Relaxed structures: I-43m Li3NbO4(110) on P21/c Ca3WO6(10-1)

2 cells of Li3NbO4(110) on 2 of Ca3WO6(10-1), with [001] along [101]; the film is strained by −1.7% and −4.7% in the plane and +2.5% along its normal. The learned potential PET-MAD placed the film on the substrate, for up to three pairs of terminations. DFT then relaxed up to 6 Å on each side of the interface, with the rest of the substrate held and the rest of the film rigid, and the same atoms of each slab alone.

The interface (42 Ca, 72 Li, 24 Nb, 180 O and 14 W atoms), relaxed in r2SCAN+rVV10:
332
Lattice="0 7.9672 0 -11.6228 0 0 0 0 51.2" pbc="T T F"
O -9.257 0.065 6.719
O -3.445 0.065 6.719
O -9.851 3.934 6.935
O -4.04 3.934 6.935
O -6.104 5.628 6.911
O -0.292 5.628 6.911
O -6.166 2.253 7.318
O -0.354 2.253 7.318
Ca -8.482 6.052 7.358
Ca -2.67 6.052 7.358
Ca -11.291 7.881 7.389
Ca -5.48 7.881 7.389
Ca -8.524 1.993 7.469
Ca -2.712 1.993 7.469
W -11.516 4.007 7.711
W -5.705 4.007 7.711
O -7.484 4.222 8.523
O -1.672 4.222 8.523
O -7.457 7.488 8.956
O -1.646 7.488 8.956
O -10.827 4.114 9.406
O -5.016 4.114 9.406
O -10.232 7.254 9.42
O -4.42 7.254 9.42
O -9.079 1.683 9.702
O -3.267 1.683 9.702
Ca -6.148 5.966 10.345
Ca -0.336 5.966 10.345
W -8.692 7.864 10.346
W -2.88 7.864 10.346
Ca -8.718 3.918 10.369
Ca -2.907 3.918 10.369
Ca -11.238 1.935 10.65
Ca -5.427 1.935 10.65
O -8.391 6.091 11.05
O -2.58 6.091 11.05
O -7.125 0.533 11.362
O -1.314 0.533 11.362
O -6.86 3.484 11.617
O -1.049 3.484 11.617
O -9.733 0.329 11.962
O -3.922 0.329 11.962
O -10.019 3.344 12.233
O -4.208 3.344 12.233
O -11.312 5.707 12.512
O -5.5 5.707 12.512
Ca -8.369 1.875 13.059
Ca -2.558 1.875 13.059
W -5.811 3.916 13.151
W 0 3.916 13.151
Ca -9.065 5.956 13.243
Ca -3.253 5.956 13.243
Ca -5.811 7.899 13.151
Ca 0 7.899 13.151
O -6.122 2.125 13.79
O -0.311 2.125 13.79
O -7.415 4.488 14.068
O -1.604 4.488 14.068
O -7.701 7.502 14.339
O -1.89 7.502 14.339
O -10.607 4.33 14.721
O -4.796 4.33 14.721
O -10.321 7.344 14.992
O -4.51 7.344 14.992
O -9.028 1.74 15.271
O -3.217 1.74 15.271
Ca -6.159 5.876 15.818
Ca -0.348 5.876 15.818
Ca -8.717 3.933 15.91
Ca -2.906 3.933 15.91
W -8.717 7.916 15.91
W -2.906 7.916 15.91
Ca -11.275 1.99 16.002
Ca -5.464 1.99 16.002
O -8.406 6.125 16.549
O -2.595 6.125 16.549
O -7.113 0.521 16.827
O -1.302 0.521 16.827
O -6.827 3.536 17.098
O -1.016 3.536 17.098
O -9.733 0.363 17.48
O -3.922 0.363 17.48
O -10.019 3.378 17.751
O -4.208 3.378 17.751
O -11.312 5.741 18.03
O -5.5 5.741 18.03
Ca -8.369 1.909 18.577
Ca -2.558 1.909 18.577
W -5.811 3.95 18.669
W 0 3.95 18.669
Ca -5.811 7.933 18.669
Ca 0 7.933 18.669
Ca -9.065 5.99 18.761
Ca -3.253 5.99 18.761
O -6.122 2.159 19.308
O -0.311 2.159 19.308
O -7.415 4.522 19.586
O -1.604 4.522 19.586
O -7.701 7.536 19.857
O -1.89 7.536 19.857
O -4.779 4.338 20.249
O -10.55 4.428 20.187
O -10.345 7.433 20.448
O -4.482 7.331 20.465
O -9.006 1.796 20.762
O -3.203 1.757 20.82
Ca -6.227 5.998 21.078
Ca -11.253 1.682 21.345
Ca -0.299 5.947 21.31
Ca -8.719 3.942 21.431
Ca -2.834 3.906 21.48
W -2.907 7.917 21.486
W -8.717 7.954 21.477
Ca -5.428 1.976 21.552
O -8.485 6.18 22.036
O -2.568 6.113 22.101
O -7.137 0.603 22.319
O -0.605 3.479 22.328
O -1.294 0.438 22.352
O -6.586 4.285 22.601
O -9.933 0.431 22.852
O -4.094 0.4 22.907
O -9.73 3.66 23.424
O -4.043 3.752 23.492
O -11.588 5.62 23.916
W -11.579 3.75 23.997
W -5.808 4.073 24.21
Ca -0.169 0.067 24.325
Ca -8.646 1.61 24.405
O -5.887 2.263 24.407
Ca -2.701 5.665 24.43
Ca -6.02 7.857 24.356
Ca -9.009 5.689 24.459
Ca -3.268 1.713 24.718
O -1.577 3.452 24.751
O -8.054 7.501 24.787
O -10.972 2.176 25.007
O -5.035 5.662 24.994
O -2.148 7.819 25.201
O -7.308 4.275 25.303
O -4.792 0.803 26.432
O -10.622 4.859 26.373
O -7.644 1.366 26.613
Li -10.615 2.976 26.646
O -1.905 5.23 26.645
Li -4.667 6.871 26.637
Li -7.62 3.242 26.819
Li -1.942 7.139 26.826
Nb -0.372 5.177 27.621
Nb -6.165 1.202 27.656
Li -8.992 0.972 27.935
Li -9.209 5.115 27.869
O -0.337 7.028 27.924
Li -3.375 1.054 27.955
O -6.097 3.045 27.989
O -9.134 3.109 27.985
Li -3.195 4.942 28.023
O -3.191 2.995 28.062
O -0.292 3.055 28.095
O -9.027 7.022 28.085
O -6.101 7.028 28.107
O -3.323 7.037 28.065
Li -0.304 0.925 28.212
Li -6.106 4.922 28.201
O -7.439 1.001 29.433
O -4.791 1.009 29.447
O -10.462 1.097 29.44
Nb -1.976 2.914 29.425
Li -4.732 3.114 29.433
O -10.622 5.007 29.407
O -7.559 5.048 29.449
O -1.64 4.976 29.441
Nb -7.799 6.904 29.423
Li -10.556 7.108 29.406
O -1.74 1.056 29.461
Nb -10.251 2.958 29.49
Li -7.467 3.135 29.51
O -4.66 5.055 29.48
Nb -4.468 6.916 29.54
Li -1.685 7.1 29.502
O -0.258 3.085 30.829
Li -0.286 0.958 30.947
O -3.107 3.03 30.929
O -9.051 3.053 30.919
O -8.924 7.02 30.934
O -6.09 7.065 30.854
O -6.105 3.01 30.972
Li -6.111 4.935 30.956
O -3.248 7.025 30.951
O -0.29 6.99 30.954
Li -9.112 1 31.133
Li -3.294 4.975 31.145
Li -3.064 1.038 31.154
Nb -6.097 1.165 31.174
Li -8.871 5.03 31.158
Nb -0.286 5.146 31.168
O -7.51 1.042 32.393
O -4.68 1.043 32.392
Li -7.696 3.066 32.393
Li -4.489 3.064 32.393
O -10.492 5.027 32.392
O -1.699 5.026 32.393
Li -10.3 7.047 32.393
Li -1.885 7.05 32.393
O -10.49 1.044 32.577
O -1.699 1.042 32.579
Li -10.298 3.063 32.575
Li -1.886 3.065 32.578
O -7.51 5.026 32.579
O -4.679 5.027 32.577
Li -7.698 7.049 32.578
Li -4.487 7.047 32.575
Li -8.894 1.019 33.834
Li -3.291 1.023 33.836
Nb -0.282 1.165 33.799
Li -9.102 5.007 33.836
Li -3.083 5.002 33.834
Nb -6.093 5.148 33.799
Li -6.089 0.954 34.044
O -0.284 3.009 34.011
Li -0.277 4.938 34.044
O -6.095 6.993 34.011
O -8.942 3.042 34.059
O -3.248 3.044 34.059
O -9.059 7.027 34.059
O -3.131 7.026 34.059
O -6.093 3.082 34.152
O -0.281 7.066 34.152
O -10.595 1.005 35.516
O -1.604 1.01 35.516
O -7.53 1.086 35.516
O -4.657 1.082 35.517
Nb -7.774 2.924 35.515
Nb -4.418 2.921 35.516
Li -10.542 3.15 35.517
Li -1.652 3.153 35.516
O -7.416 4.994 35.516
O -4.784 4.988 35.516
O -10.468 5.066 35.517
O -1.718 5.07 35.516
Nb -10.229 6.905 35.516
Nb -1.962 6.908 35.515
Li -7.464 7.137 35.516
Li -4.731 7.133 35.517
O -6.092 3.082 36.878
O -0.281 7.066 36.878
Li -6.089 0.954 36.987
O -8.939 3.043 36.976
O -3.249 3.044 36.973
O -0.284 3.008 37.02
Li -0.278 4.938 36.987
O -9.06 7.027 36.973
O -6.096 6.992 37.02
O -3.127 7.027 36.976
Li -8.894 1.02 37.199
Li -3.29 1.023 37.196
Nb -0.284 1.164 37.234
Li -9.101 5.007 37.196
Li -3.083 5.004 37.199
Nb -6.096 5.147 37.234
O -10.492 1.043 38.454
O -1.699 1.042 38.455
Li -10.3 3.064 38.455
Li -1.885 3.066 38.455
O -7.51 5.026 38.455
O -4.68 5.027 38.454
Li -7.696 7.05 38.455
Li -4.489 7.047 38.455
O -7.51 1.042 38.641
O -4.679 1.044 38.639
Li -7.698 3.065 38.639
Li -4.487 3.063 38.637
O -10.49 5.027 38.639
O -1.699 5.026 38.641
Li -10.298 7.047 38.637
Li -1.886 7.049 38.639
Li -9.111 0.993 39.874
Li -3.069 1.035 39.871
Nb -6.093 1.167 39.865
Li -8.88 5.019 39.871
Li -3.3 4.976 39.874
Nb -0.282 5.151 39.865
Li -0.3 0.955 40.06
O -9.053 3.038 40.104
O -6.105 3.01 40.074
O -3.113 3.036 40.072
Li -6.112 4.939 40.06
O -8.925 7.02 40.072
O -3.241 7.022 40.104
O -0.293 6.994 40.074
O -0.261 3.081 40.192
O -6.072 7.064 40.192
O -10.474 1.076 41.543
O -1.772 1.059 41.538
Nb -10.264 2.933 41.516
Li -7.483 3.124 41.538
O -7.584 5.043 41.538
O -4.662 5.06 41.543
Nb -4.453 6.917 41.516
Li -1.672 7.107 41.538
O -7.441 0.991 41.595
O -4.809 1.002 41.593
Nb -1.993 2.92 41.577
Li -4.768 3.118 41.633
O -10.62 4.985 41.593
O -1.63 4.974 41.595
Nb -7.804 6.904 41.577
Li -10.58 7.101 41.633
Li -0.322 0.908 42.716
Li -6.133 4.891 42.716
O -3.225 3.031 42.912
O -9.037 7.014 42.912
O -9.156 3.04 43.048
O -0.3 3.002 42.955
O -6.111 6.986 42.955
O -3.344 7.024 43.048
Li -8.958 0.945 43.081
Li -3.456 1.147 43.096
O -6.226 3.08 43.139
Li -3.147 4.929 43.081
Li -9.268 5.131 43.096
O -0.415 7.064 43.139
Nb -6.187 1.199 43.426
Nb -0.375 5.182 43.426
Li -7.766 3.046 44.262
Li -10.578 3.07 44.327
Li -1.955 7.03 44.262
Li -4.767 7.053 44.327
O -4.749 0.884 44.509
O -7.663 1.202 44.486
O -10.561 4.868 44.509
O -1.852 5.186 44.486

The strained slab of I-43m Li3NbO4(110) alone (72 Li, 24 Nb and 96 O atoms), relaxed in r2SCAN+rVV10:
192
Lattice="0 7.9672 0 -11.6228 0 0 0 0 32" pbc="T T F"
O -4.743 0.903 7.004
O -7.65 1.179 7.038
O -10.555 4.886 7.004
O -1.839 5.163 7.038
Li -7.758 3.018 7.243
Li -10.569 3.082 7.163
Li -1.947 7.002 7.243
Li -4.758 7.066 7.163
Nb -6.174 1.191 8.098
Nb -0.363 5.175 8.098
Li -8.989 0.939 8.418
Li -3.418 1.144 8.403
O -6.223 3.069 8.385
Li -3.177 4.923 8.418
Li -9.229 5.128 8.402
O -0.411 7.053 8.385
O -9.15 3.043 8.457
O -3.338 7.026 8.457
O -3.217 3.033 8.606
O -0.291 3.013 8.558
O -9.028 7.017 8.606
O -6.103 6.996 8.558
Li -0.315 0.911 8.773
Li -6.126 4.894 8.773
O -7.438 0.989 9.935
O -4.796 1.002 9.921
Nb -1.983 2.924 9.937
Li -4.751 3.116 9.888
O -10.608 4.985 9.921
O -1.627 4.973 9.935
Nb -7.794 6.908 9.936
Li -10.562 7.1 9.889
O -10.469 1.078 9.961
O -1.758 1.061 9.972
Nb -10.26 2.938 9.991
Li -7.479 3.12 9.977
O -7.569 5.045 9.972
O -4.657 5.061 9.961
Nb -4.449 6.921 9.991
Li -1.668 7.103 9.977
O -0.251 3.075 11.321
O -6.062 7.059 11.321
O -9.046 3.038 11.404
O -6.095 3.005 11.441
O -3.102 3.032 11.443
O -8.914 7.015 11.443
O -3.234 7.021 11.404
O -0.283 6.989 11.441
Li -0.29 0.954 11.451
Li -6.101 4.937 11.451
Li -9.103 0.995 11.627
Li -3.055 1.034 11.64
Li -8.866 5.018 11.64
Li -3.292 4.979 11.627
Nb -6.087 1.163 11.655
Nb -0.275 5.146 11.655
O -7.5 1.038 12.88
O -4.67 1.039 12.879
Li -7.686 3.062 12.88
Li -4.479 3.06 12.879
O -10.481 5.023 12.879
O -1.688 5.022 12.88
Li -10.29 7.043 12.879
Li -1.874 7.046 12.88
O -10.479 1.04 13.063
O -1.689 1.038 13.066
Li -10.287 3.059 13.062
Li -1.876 3.062 13.064
O -7.5 5.022 13.066
O -4.668 5.024 13.063
Li -7.687 7.045 13.064
Li -4.476 7.043 13.062
Li -8.884 1.015 14.321
Li -3.28 1.019 14.322
Nb -0.272 1.161 14.285
Li -9.092 5.003 14.322
Li -3.073 4.998 14.321
Nb -6.083 5.145 14.285
Li -6.078 0.95 14.53
O -8.932 3.039 14.545
O -3.237 3.04 14.545
O -0.274 3.005 14.498
Li -0.267 4.934 14.53
O -9.049 7.024 14.545
O -6.085 6.989 14.498
O -3.12 7.022 14.545
O -6.082 3.078 14.639
O -0.271 7.062 14.639
O -10.585 1.001 16.002
O -1.594 1.007 16.003
O -7.519 1.082 16.003
O -4.646 1.078 16.003
Nb -7.763 2.921 16.002
Nb -4.407 2.917 16.002
Li -10.532 3.146 16.004
Li -1.642 3.15 16.003
O -7.405 4.99 16.003
O -4.773 4.985 16.002
O -10.458 5.062 16.003
O -1.708 5.066 16.003
Nb -10.218 6.901 16.002
Nb -1.952 6.904 16.002
Li -7.453 7.133 16.003
Li -4.72 7.129 16.004
O -6.082 3.078 17.365
O -0.27 7.062 17.365
Li -6.079 0.95 17.473
O -8.928 3.039 17.462
O -3.238 3.04 17.459
O -0.274 3.005 17.507
Li -0.268 4.934 17.473
O -9.05 7.024 17.459
O -6.085 6.988 17.507
O -3.117 7.023 17.462
Li -8.884 1.017 17.685
Li -3.28 1.019 17.683
Nb -0.274 1.16 17.72
Li -9.091 5.003 17.683
Li -3.072 5 17.685
Nb -6.085 5.144 17.72
O -10.481 1.039 18.941
O -1.688 1.038 18.941
Li -10.29 3.06 18.941
Li -1.874 3.062 18.942
O -7.5 5.022 18.941
O -4.67 5.023 18.941
Li -7.686 7.046 18.942
Li -4.479 7.043 18.941
O -7.5 1.038 19.128
O -4.668 1.04 19.125
Li -7.687 3.062 19.126
Li -4.476 3.059 19.124
O -10.479 5.024 19.125
O -1.689 5.022 19.128
Li -10.287 7.043 19.124
Li -1.876 7.045 19.126
Li -9.101 0.989 20.361
Li -3.059 1.032 20.358
Nb -6.083 1.163 20.352
Li -8.87 5.015 20.358
Li -3.289 4.972 20.361
Nb -0.272 5.147 20.352
Li -0.29 0.951 20.547
Li -6.101 4.935 20.547
O -9.042 3.034 20.59
O -6.094 3.006 20.561
O -3.103 3.033 20.558
O -8.914 7.016 20.558
O -3.231 7.018 20.59
O -0.283 6.99 20.561
O -0.251 3.077 20.678
O -6.062 7.06 20.678
O -10.463 1.072 22.03
O -1.762 1.055 22.024
Nb -10.254 2.93 22.003
Li -7.473 3.12 22.025
O -7.573 5.039 22.024
O -4.652 5.056 22.03
Nb -4.442 6.913 22.003
Li -1.662 7.103 22.025
O -7.431 0.987 22.082
O -4.798 0.998 22.08
Nb -1.982 2.916 22.063
Li -4.758 3.114 22.119
O -10.61 4.982 22.08
O -1.619 4.97 22.082
Nb -7.794 6.9 22.063
Li -10.569 7.097 22.119
Li -0.311 0.904 23.203
Li -6.123 4.888 23.203
O -3.215 3.027 23.399
O -0.289 2.998 23.442
O -9.026 7.01 23.399
O -6.101 6.982 23.442
O -9.145 3.037 23.535
O -3.334 7.02 23.535
Li -8.948 0.941 23.567
Li -3.446 1.143 23.582
O -6.216 3.076 23.625
Li -3.136 4.925 23.567
Li -9.257 5.127 23.582
O -0.404 7.06 23.625
Nb -6.176 1.195 23.913
Nb -0.365 5.179 23.913
Li -7.756 3.042 24.749
Li -1.944 7.026 24.749
Li -10.568 3.066 24.814
Li -4.756 7.05 24.814
O -4.739 0.881 24.996
O -7.653 1.198 24.973
O -10.55 4.864 24.996
O -1.841 5.182 24.973
